Relaxed structures from a DFT study of a vacancy of W in free-standing monolayer WSe2 (2H) under 4% biaxial tension

They can include metastable forms and reference structures, such as a clean host or a free molecule. Learned potentials proposed many of the starting structures, and made any amorphous part.

A slab (Se72W35, charge -1, net moment 1 μB), relaxed in HSE06:
107
Lattice="20.5122 0 0 -10.2561 17.7641 0 0 0 19" pbc="T T F"
Se 8.346 16.642 7.817
Se 5.026 16.727 7.847
Se 17.149 1.94 7.887
Se 6.824 1.969 7.895
Se 10.252 1.973 7.882
Se 13.678 1.972 7.867
Se -0.032 2.217 7.873
Se 5.128 4.914 7.888
Se 8.546 4.927 7.885
Se 11.968 4.932 7.881
Se 15.388 4.931 7.878
Se 1.721 5.027 7.876
Se -1.729 5.084 7.857
Se -3.426 7.927 7.879
Se 0.001 7.949 7.871
Se 3.428 7.923 7.872
Se 6.843 7.887 7.88
Se 10.259 7.889 7.881
Se 13.674 7.891 7.883
Se -5.108 10.84 7.877
Se 5.111 10.837 7.868
Se 8.551 10.85 7.881
Se -1.704 10.862 7.876
Se 1.703 10.862 7.872
Se 11.968 10.851 7.884
Se 6.765 13.745 7.864
Se -6.77 13.766 7.893
Se -3.385 13.795 7.88
Se -0.003 13.807 7.874
Se 3.38 13.789 7.863
Se 10.273 13.847 7.907
Se -8.393 16.711 7.938
Se -5.033 16.736 7.89
Se -1.69 16.766 7.883
Se 1.68 16.764 7.869
Se 3.339 1.936 7.966
W -1.669 3.125 9.435
W 5.115 2.946 9.517
W 15.4 2.946 9.478
W 8.544 2.955 9.503
W 11.972 2.955 9.492
W 6.836 5.916 9.499
W 10.258 5.916 9.498
W 13.68 5.916 9.496
W -3.438 5.969 9.501
W 0.002 6.006 9.497
W 3.442 5.969 9.494
W -5.127 8.884 9.502
W -1.709 8.907 9.5
W 1.713 8.907 9.495
W 5.131 8.884 9.494
W 8.55 8.876 9.496
W 11.966 8.876 9.499
W -6.804 11.797 9.501
W -3.401 11.831 9.503
W 0.002 11.843 9.498
W 3.405 11.831 9.493
W 6.808 11.797 9.494
W 10.258 11.846 9.498
W -8.446 14.753 9.529
W -5.061 14.766 9.514
W -1.69 14.789 9.503
W 1.694 14.789 9.492
W 5.065 14.766 9.482
W 8.45 14.755 9.469
W -6.747 17.628 9.528
W 6.753 17.63 9.467
W -3.37 17.756 9.513
W 0.002 17.759 9.498
W 3.373 17.757 9.483
W 1.671 3.126 9.558
Se 17.176 1.938 11.028
Se 3.365 1.939 11.107
Se 6.837 1.973 11.128
Se 10.263 1.973 11.113
Se 13.691 1.969 11.1
Se 0.036 2.214 11.118
Se 5.127 4.931 11.117
Se 8.548 4.932 11.114
Se 11.97 4.927 11.11
Se 15.388 4.914 11.107
Se -1.716 5.026 11.118
Se 1.732 5.084 11.137
Se -3.424 7.922 11.123
Se 0.003 7.948 11.124
Se 3.43 7.927 11.116
Se 6.841 7.891 11.112
Se 10.257 7.888 11.114
Se 13.673 7.887 11.115
Se -5.107 10.837 11.127
Se 5.111 10.84 11.118
Se 11.965 10.85 11.114
Se -1.699 10.862 11.124
Se 1.707 10.862 11.119
Se 8.547 10.851 11.111
Se -6.76 13.744 11.131
Se -3.376 13.788 11.132
Se 0.007 13.807 11.122
Se 3.388 13.795 11.115
Se 6.774 13.765 11.103
Se 10.245 13.846 11.091
Se -5.021 16.727 11.15
Se 5.038 16.737 11.105
Se 8.397 16.709 11.062
Se -1.676 16.765 11.126
Se 1.694 16.766 11.112
Se -8.337 16.64 11.183

A slab (Se72W35, charge +1, net moment 1 μB), relaxed in rev-vdW-DF2:
107
Lattice="20.6193 0 0 -10.3097 17.8569 0 0 0 19" pbc="T T F"
Se 3.416 1.995 7.842
Se -1.738 5.047 7.849
Se 1.727 5.056 7.83
Se -5.137 10.892 7.847
Se -6.819 13.85 7.838
Se -3.399 13.867 7.845
Se -8.391 16.818 7.832
Se -5.022 16.825 7.82
Se 17.212 1.95 7.935
Se 6.889 1.988 7.852
Se 10.313 1.99 7.861
Se 13.747 1.992 7.869
Se -0.027 2.107 7.947
Se 5.167 4.968 7.853
Se 8.596 4.966 7.861
Se 12.027 4.964 7.866
Se 15.458 4.952 7.877
Se -3.444 7.948 7.86
Se 6.88 7.942 7.862
Se 10.306 7.938 7.864
Se 13.739 7.933 7.857
Se -0.001 7.965 7.861
Se 3.447 7.96 7.858
Se -1.71 10.91 7.854
Se 1.717 10.914 7.86
Se 5.142 10.9 7.87
Se 8.587 10.915 7.872
Se 12.018 10.91 7.853
Se 6.792 13.823 7.872
Se 0.004 13.879 7.858
Se 3.411 13.872 7.868
Se 10.317 13.925 7.889
Se 5.102 16.84 7.878
Se -1.69 16.859 7.856
Se 1.7 16.859 7.862
Se 8.519 16.783 7.968
W -6.763 17.777 9.404
W 6.916 0.005 9.497
W 10.309 0.004 9.5
W 13.702 0.005 9.503
W 5.157 2.97 9.477
W 8.594 2.979 9.497
W 12.024 2.979 9.503
W 15.462 2.971 9.522
W -1.729 3.121 9.514
W 1.728 3.12 9.483
W -3.454 5.98 9.509
W 0 5.989 9.499
W 3.454 5.98 9.49
W 6.876 5.959 9.496
W 10.309 5.956 9.5
W 13.742 5.959 9.504
W -1.723 8.941 9.499
W 1.723 8.941 9.5
W 5.16 8.925 9.506
W 8.591 8.931 9.505
W 12.027 8.931 9.495
W 15.459 8.925 9.494
W -6.854 11.869 9.48
W -3.424 11.894 9.491
W 0 11.9 9.5
W 3.423 11.894 9.509
W 6.854 11.869 9.521
W 10.309 11.914 9.501
W -8.485 14.836 9.524
W 8.484 14.836 9.478
W -5.104 14.856 9.479
W -1.703 14.872 9.495
W 1.703 14.873 9.505
W 5.103 14.856 9.521
W 6.762 17.778 9.595
Se 0.025 2.105 11.046
Se -8.52 16.783 11.031
Se 3.406 1.95 11.063
Se 6.872 1.993 11.13
Se 10.306 1.99 11.139
Se 13.73 1.988 11.148
Se 1.737 5.045 11.149
Se 5.16 4.952 11.122
Se 8.591 4.964 11.134
Se 12.023 4.966 11.139
Se 15.451 4.968 11.147
Se 3.443 7.948 11.14
Se 6.88 7.933 11.143
Se 10.313 7.938 11.136
Se 13.739 7.942 11.138
Se -3.447 7.96 11.142
Se 0 7.964 11.139
Se -5.142 10.9 11.13
Se -1.718 10.914 11.139
Se 1.709 10.91 11.146
Se 8.601 10.91 11.148
Se 12.032 10.915 11.129
Se -6.792 13.823 11.129
Se -3.412 13.872 11.132
Se -0.005 13.879 11.142
Se 10.301 13.924 11.113
Se -5.104 16.84 11.121
Se -1.701 16.859 11.138
Se 1.689 16.859 11.144
Se 17.203 1.995 11.156
Se -1.727 5.055 11.169
Se 5.136 10.892 11.154
Se 3.398 13.867 11.155
Se 6.818 13.851 11.163
Se 5.022 16.826 11.18
Se 8.391 16.82 11.166

A slab (Se72W35), relaxed in rev-vdW-DF2:
107
Lattice="20.6193 0 0 -10.3097 17.8569 0 0 0 19" pbc="T T F"
Se 17.207 1.943 7.895
Se 3.389 1.983 7.894
Se 6.873 1.982 7.872
Se 10.307 1.988 7.864
Se 13.747 1.992 7.857
Se -0.064 2.144 7.889
Se 1.719 5.026 7.856
Se 5.161 4.955 7.858
Se 8.593 4.959 7.866
Se 12.028 4.963 7.866
Se 15.466 4.961 7.872
Se -1.746 5.082 7.852
Se 6.878 7.936 7.864
Se 10.307 7.935 7.866
Se 13.744 7.932 7.864
Se -3.442 7.957 7.865
Se -0.001 7.976 7.857
Se 3.443 7.963 7.854
Se -5.135 10.894 7.854
Se -1.711 10.915 7.86
Se 1.713 10.918 7.86
Se 5.14 10.898 7.865
Se 8.59 10.913 7.872
Se 12.021 10.909 7.858
Se 6.782 13.804 7.853
Se -6.817 13.855 7.856
Se -3.402 13.87 7.858
Se -0.002 13.881 7.859
Se 3.404 13.868 7.857
Se 10.333 13.93 7.895
Se 8.486 16.729 7.891
Se -8.421 16.84 7.889
Se -5.036 16.827 7.852
Se 5.098 16.833 7.856
Se -1.698 16.859 7.865
Se 1.692 16.857 7.854
W -1.696 3.104 9.442
W 8.47 14.836 9.443
W -6.774 17.774 9.443
W 6.918 -0.001 9.515
W 10.31 0.001 9.5
W 13.701 -0.001 9.486
W 5.147 2.971 9.5
W 8.592 2.975 9.503
W 12.028 2.976 9.498
W 15.472 2.972 9.5
W -3.458 5.992 9.515
W 0 6.014 9.5
W 3.458 5.991 9.486
W 6.873 5.953 9.498
W 10.31 5.952 9.501
W 13.747 5.953 9.503
W -5.156 8.928 9.501
W -1.72 8.946 9.503
W 1.72 8.946 9.499
W 5.156 8.928 9.501
W 8.591 8.928 9.504
W 12.028 8.928 9.498
W -6.85 11.866 9.486
W -3.422 11.895 9.499
W 0 11.905 9.501
W 3.422 11.895 9.504
W 6.85 11.866 9.515
W 10.31 11.913 9.5
W -5.101 14.85 9.5
W 5.101 14.85 9.5
W -1.702 14.873 9.503
W 1.702 14.873 9.499
W 1.696 3.103 9.555
W -8.471 14.836 9.556
W 6.774 17.774 9.556
Se 3.412 1.943 11.104
Se 6.872 1.992 11.143
Se 10.312 1.988 11.137
Se 13.747 1.983 11.128
Se 17.231 1.984 11.104
Se 0.064 2.142 11.108
Se -1.719 5.025 11.144
Se 5.153 4.96 11.129
Se 8.591 4.962 11.135
Se 12.026 4.959 11.135
Se 15.458 4.955 11.143
Se 1.745 5.081 11.147
Se 6.875 7.932 11.138
Se 10.312 7.935 11.136
Se 13.741 7.936 11.138
Se -3.443 7.963 11.148
Se 0.001 7.975 11.144
Se 3.442 7.956 11.137
Se -5.14 10.898 11.137
Se -1.713 10.918 11.143
Se 1.711 10.914 11.143
Se 5.135 10.893 11.148
Se 8.599 10.909 11.143
Se 12.029 10.913 11.129
Se -6.782 13.805 11.148
Se -3.404 13.868 11.144
Se 0.002 13.882 11.143
Se 3.403 13.871 11.144
Se 6.817 13.855 11.144
Se 10.286 13.931 11.105
Se -8.487 16.73 11.108
Se -5.098 16.833 11.144
Se 5.037 16.828 11.148
Se 8.422 16.842 11.109
Se -1.692 16.857 11.147
Se 1.698 16.859 11.136

A slab (Se72W35, charge -1, net moment 1 μB), relaxed in rev-vdW-DF2:
107
Lattice="20.6193 0 0 -10.3097 17.8569 0 0 0 19" pbc="T T F"
Se -1.74 5.093 7.844
Se 3.401 13.865 7.85
Se 8.427 16.737 7.815
Se 5.07 16.823 7.835
Se 3.37 1.96 7.937
Se 6.862 1.98 7.879
Se 10.304 1.984 7.866
Se 13.746 1.985 7.85
Se 17.221 1.951 7.869
Se -0.045 2.172 7.877
Se 5.155 4.946 7.87
Se 1.725 5.032 7.863
Se 8.589 4.956 7.87
Se 12.028 4.961 7.864
Se 15.467 4.962 7.863
Se 6.876 7.934 7.865
Se 10.309 7.935 7.866
Se 13.744 7.936 7.865
Se -3.443 7.965 7.861
Se 0 7.981 7.856
Se 3.443 7.963 7.856
Se -5.136 10.9 7.857
Se -1.713 10.918 7.86
Se 1.712 10.918 7.857
Se 5.137 10.899 7.857
Se 8.592 10.913 7.868
Se 12.027 10.912 7.865
Se 6.802 13.82 7.851
Se -6.822 13.855 7.877
Se -3.408 13.871 7.863
Se -0.004 13.88 7.858
Se 10.33 13.921 7.887
Se -8.466 16.838 7.933
Se -5.063 16.83 7.872
Se -1.702 16.855 7.867
Se 1.689 16.852 7.852
W -1.691 3.114 9.431
W 5.143 2.966 9.517
W 8.588 2.972 9.505
W 12.031 2.972 9.494
W 15.476 2.966 9.482
W -3.457 5.998 9.505
W 0 6.022 9.499
W 3.457 5.997 9.494
W 6.87 5.951 9.501
W 10.31 5.951 9.5
W 13.749 5.951 9.498
W -5.154 8.933 9.501
W -1.72 8.949 9.501
W 1.72 8.95 9.498
W 5.154 8.933 9.498
W 8.592 8.928 9.5
W 12.028 8.928 9.499
W -6.844 11.866 9.497
W -3.422 11.895 9.502
W 0 11.905 9.5
W 3.422 11.895 9.498
W 6.844 11.866 9.503
W 10.309 11.914 9.5
W -8.505 14.846 9.545
W 8.505 14.847 9.454
W -5.098 14.85 9.514
W -1.702 14.869 9.505
W 1.703 14.869 9.495
W 5.098 14.85 9.486
W -6.792 17.744 9.511
W 6.793 17.746 9.488
W -3.391 17.85 9.517
W 0 17.852 9.5
W 3.391 17.85 9.482
W 1.688 3.115 9.567
Se 3.397 1.951 11.129
Se 6.873 1.985 11.149
Se 10.315 1.985 11.134
Se 13.757 1.98 11.12
Se 17.249 1.962 11.062
Se 0.045 2.172 11.121
Se 15.465 4.946 11.129
Se -1.725 5.031 11.135
Se 5.152 4.961 11.136
Se 8.591 4.961 11.135
Se 12.03 4.956 11.13
Se 6.875 7.936 11.134
Se 10.31 7.935 11.134
Se 13.743 7.934 11.134
Se -3.442 7.963 11.143
Se 0 7.98 11.142
Se 3.443 7.965 11.138
Se -5.137 10.898 11.143
Se -1.711 10.918 11.142
Se 1.713 10.918 11.14
Se 5.136 10.9 11.142
Se 8.592 10.912 11.135
Se 12.028 10.913 11.132
Se -6.802 13.82 11.149
Se 0.004 13.88 11.142
Se 3.409 13.871 11.137
Se 6.823 13.856 11.123
Se 10.29 13.921 11.113
Se 5.064 16.831 11.127
Se 8.468 16.84 11.066
Se -1.688 16.852 11.147
Se 1.702 16.855 11.133
Se 1.74 5.093 11.154
Se -3.401 13.864 11.15
Se -8.425 16.736 11.185
Se -5.07 16.823 11.165

A slab (Se72W35, charge -2, net moment 2 μB), relaxed in rev-vdW-DF2:
107
Lattice="20.6193 0 0 -10.3097 17.8569 0 0 0 19" pbc="T T F"
Se 3.384 1.953 7.904
Se 6.866 1.982 7.868
Se 10.31 1.984 7.867
Se 13.754 1.982 7.867
Se 17.236 1.954 7.901
Se 0 2.174 7.867
Se 5.149 4.955 7.868
Se 8.59 4.959 7.869
Se 12.03 4.959 7.869
Se 15.47 4.955 7.867
Se -1.731 5.058 7.857
Se 1.731 5.056 7.858
Se 6.873 7.937 7.868
Se 10.31 7.939 7.869
Se 13.746 7.937 7.868
Se -3.438 7.965 7.858
Se 0 7.98 7.856
Se 3.438 7.965 7.858
Se -5.131 10.897 7.859
Se -1.71 10.918 7.859
Se 1.71 10.918 7.859
Se 5.132 10.897 7.858
Se 8.593 10.92 7.869
Se 12.027 10.92 7.869
Se -6.796 13.83 7.859
Se 6.796 13.829 7.858
Se -3.399 13.867 7.857
Se 0 13.879 7.858
Se 3.399 13.867 7.857
Se 10.31 13.949 7.903
Se -8.426 16.769 7.866
Se -5.065 16.828 7.858
Se 5.065 16.827 7.857
Se 8.423 16.768 7.862
Se -1.693 16.852 7.858
Se 1.693 16.852 7.858
W 5.139 2.967 9.5
W 8.589 2.972 9.5
W 12.032 2.972 9.5
W 15.48 2.967 9.499
W -1.676 3.1 9.499
W 1.677 3.099 9.501
W -3.453 6.004 9.499
W 0 6.026 9.5
W 3.454 6.004 9.5
W 6.868 5.951 9.5
W 10.31 5.952 9.5
W 13.752 5.951 9.5
W -5.148 8.933 9.5
W 5.148 8.932 9.5
W 8.59 8.933 9.501
W 12.03 8.933 9.501
W -1.717 8.951 9.5
W 1.717 8.951 9.5
W -6.837 11.864 9.501
W -3.417 11.894 9.501
W 0 11.905 9.5
W 3.417 11.894 9.5
W 6.837 11.864 9.5
W 10.31 11.923 9.501
W -5.091 14.845 9.501
W 5.092 14.844 9.5
W -8.465 14.855 9.501
W -1.699 14.869 9.5
W 1.7 14.869 9.5
W 8.465 14.855 9.499
W -6.787 17.759 9.501
W -3.383 17.846 9.5
W 0 17.85 9.5
W 3.384 17.846 9.5
W 6.788 17.759 9.498
Se 3.384 1.954 11.099
Se 6.866 1.982 11.132
Se 10.31 1.984 11.132
Se 13.754 1.982 11.131
Se 17.236 1.953 11.096
Se 0 2.178 11.137
Se 5.149 4.955 11.132
Se 8.59 4.959 11.131
Se 12.031 4.959 11.131
Se 15.471 4.955 11.131
Se -1.731 5.057 11.142
Se 1.731 5.058 11.142
Se 6.873 7.936 11.133
Se 10.31 7.939 11.132
Se 13.747 7.936 11.133
Se -3.438 7.964 11.142
Se 0 7.979 11.143
Se 3.438 7.965 11.142
Se -5.131 10.897 11.143
Se -1.71 10.917 11.142
Se 1.71 10.917 11.142
Se 5.132 10.897 11.142
Se 8.593 10.92 11.132
Se 12.027 10.92 11.133
Se -6.796 13.83 11.143
Se 6.796 13.83 11.142
Se -3.399 13.867 11.144
Se 0 13.879 11.142
Se 3.4 13.867 11.143
Se 10.31 13.95 11.098
Se -8.424 16.769 11.137
Se -5.064 16.828 11.143
Se 5.066 16.828 11.141
Se 8.428 16.77 11.132
Se -1.693 16.853 11.142
Se 1.693 16.853 11.142
